Relaxed crystal structures

ScCo4As2 (P42/mnm), relaxed in r2SCAN:
{"group": "P4_2/mnm", "cell": {"a": 7.036, "c": 3.784}, "sites": [["Sc", "2a", 0, 0, 0], ["Co", "8i", 0.1497, 0.5895, 0], ["As", "4f", 0.2857, 0.2857, 0]]}

MgFe4As2 (P42/mnm), relaxed in r2SCAN:
{"group": "P4_2/mnm", "cell": {"a": 7.64, "c": 3.561}, "sites": [["Mg", "2a", 0, 0, 0], ["Fe", "8i", 0.1494, 0.5842, 0], ["As", "4f", 0.2988, 0.2988, 0]]}
